Relaxed crystal structures

CeCo2Be2B4 (Immm), relaxed in PBE:
{"group": "Immm", "cell": {"a": 6.497, "b": 8.638, "c": 3.104}, "sites": [["Ce", "2a", 0, 0, 0], ["Co", "4h", 0, 0.3316, 0.5], ["Be", "4f", 0.1483, 0.5, 0], ["B", "8n", 0.234, 0.2942, 0]]}

CeMn2B6 (Immm), relaxed in PBE:
{"group": "Immm", "cell": {"a": 6.372, "b": 8.263, "c": 3.115}, "sites": [["Ce", "2a", 0, 0, 0], ["Mn", "4h", 0, 0.3451, 0.5], ["B", "4f", 0.1413, 0.5, 0], ["B", "8n", 0.2361, 0.3032, 0]]}
